Relaxed surfaces of AlGe (Pbca)

Miller indices refer to the conventional cell with roughly a = 5.9 Å, b = 7.4 Å, c = 7.7 Å. A slab's termination, or an adsorbate's site, needn't be the most stable one. Unless it was free, the lattice is the bulk crystal's, which may come from another functional.

A (101) slab (24 Al and 24 Ge atoms), relaxed in r2SCAN:
48
Lattice="7.3387 0 0 0 9.6039 0 0 0 27.2622" pbc="T T F"
Ge 3.31 9.458 7.411
Ge 6.924 2.666 7.596
Al 1.007 0.682 7.836
Ge 3.806 4.952 7.808
Al 6.302 4.961 8.078
Al 2.711 7.125 8.183
Al 4.9 1.473 8.526
Ge 6.652 8.847 8.834
Ge 0.449 6.704 9.197
Al 2.88 3.768 9.797
Al 4.281 8.666 9.799
Ge 0.479 3.012 10.009
Ge 4.374 6.068 10.175
Al 0.778 0.316 10.631
Al 6.58 5.068 10.903
Ge 4.329 2.185 11.095
Ge 3.019 0.171 11.691
Al 0.796 7.016 11.835
Al 6.586 1.965 12.105
Ge 3.039 6.003 12.316
Ge 6.73 8.968 12.563
Al 2.917 3.403 12.88
Al 4.419 8.075 13
Ge 6.755 5.368 13.451
Ge 0.583 3.207 13.812
Al 2.92 0.5 14.263
Al 4.422 5.172 14.382
Ge 0.609 9.211 14.699
Ge 4.3 2.572 14.946
Al 0.753 6.61 15.157
Al 6.543 1.559 15.427
Ge 4.319 8.404 15.571
Ge 3.01 6.39 16.167
Al 0.759 3.507 16.359
Al 6.561 8.259 16.631
Ge 2.965 2.507 17.087
Ge 6.859 5.563 17.253
Al 4.458 4.807 17.465
Al 3.058 9.513 17.463
Ge 6.889 1.871 18.065
Ge 0.687 9.331 18.428
Al 2.439 7.102 18.736
Al 4.628 1.45 19.079
Al 1.037 3.613 19.184
Al 6.331 7.893 19.427
Ge 3.533 3.623 19.454
Ge 0.415 5.909 19.666
Ge 4.029 8.72 19.851

A (001) slab (16 Al and 16 Ge atoms), relaxed in r2SCAN:
32
Lattice="5.6914 0 0 0 7.3387 0 0 0 27.7354" pbc="T T F"
Ge 3.594 0.458 7.142
Ge 4.943 4.127 7.142
Al 3.061 2.682 7.822
Al 5.476 6.351 7.822
Ge 0.843 3.161 8.815
Ge 2.003 6.83 8.815
Al 5.087 1.193 9.299
Al 3.45 4.863 9.299
Al 2.561 0.812 10.821
Al 0.285 4.482 10.821
Ge 3.726 3.063 11.13
Ge 4.811 6.732 11.13
Ge 0.751 0.49 12.672
Ge 2.095 4.16 12.672
Al 5.552 2.824 12.997
Al 2.985 6.494 12.997
Al 2.706 2.824 14.739
Al 0.139 6.494 14.739
Ge 3.597 0.49 15.064
Ge 4.941 4.16 15.064
Ge 0.881 3.063 16.605
Ge 1.965 6.732 16.605
Al 5.407 0.812 16.915
Al 3.131 4.482 16.915
Al 2.242 1.193 18.436
Al 0.604 4.863 18.436
Ge 3.689 3.161 18.92
Ge 4.848 6.83 18.92
Al 0.216 2.682 19.914
Al 2.63 6.351 19.914
Ge 0.748 0.458 20.593
Ge 2.098 4.127 20.593

A (102) slab (32 Al and 32 Ge atoms), relaxed in r2SCAN with the first 28 atoms held:
64
Lattice="7.3387 0 0 0 13.7626 0 0 0 25.5075" pbc="T T F"
Al 2.886 5.088 10.389
Al 0.783 11.97 10.389
Ge 0.581 4.103 10.617
Ge 3.089 10.984 10.617
Ge 3.089 0.917 10.991
Ge 0.581 7.798 10.991
Ge 4.25 3.073 11.317
Ge 6.758 9.954 11.317
Ge 4.25 6.768 11.691
Ge 6.758 13.649 11.691
Al 6.555 5.782 11.92
Al 4.453 12.664 11.92
Al 6.555 2.498 12.149
Al 4.453 9.379 12.149
Al 2.886 3.666 13.358
Al 0.783 10.547 13.358
Al 2.886 0.381 13.588
Al 0.783 7.262 13.588
Ge 3.089 6.277 13.816
Ge 0.581 13.158 13.816
Ge 0.581 3.091 14.19
Ge 3.089 9.972 14.19
Ge 6.758 5.247 14.516
Ge 4.25 12.128 14.516
Ge 4.25 2.06 14.89
Ge 6.758 8.942 14.89
Al 6.555 1.075 15.119
Al 4.453 7.956 15.119
Ge 3.209 2.067 7.05
Ge 0.46 8.949 7.05
Al 0.958 6.488 7.53
Al 2.711 13.369 7.53
Ge 3.211 5.721 7.829
Ge 0.458 12.603 7.829
Al 0.959 2.907 7.852
Al 2.71 9.788 7.852
Ge 6.758 0.998 8.066
Ge 4.25 7.879 8.066
Al 4.453 3.678 8.54
Ge 6.709 4.774 8.467
Al 6.555 10.559 8.54
Ge 4.299 11.655 8.467
Al 4.519 0.755 8.995
Al 6.489 7.637 8.995
Al 0.803 1.373 10.185
Al 2.866 8.254 10.185
Al 4.473 4.79 15.323
Al 6.536 11.672 15.323
Al 0.849 5.408 16.513
Al 2.82 12.289 16.513
Ge 3.04 1.389 17.04
Al 0.784 2.485 16.968
Ge 0.63 8.271 17.04
Al 2.885 9.367 16.968
Ge 3.088 5.165 17.442
Ge 0.581 12.046 17.442
Ge 6.881 0.442 17.678
Al 4.629 3.256 17.655
Ge 4.127 7.323 17.678
Al 6.379 10.138 17.655
Al 6.381 6.557 17.977
Al 4.627 13.438 17.977
Ge 6.878 4.096 18.458
Ge 4.13 10.977 18.458
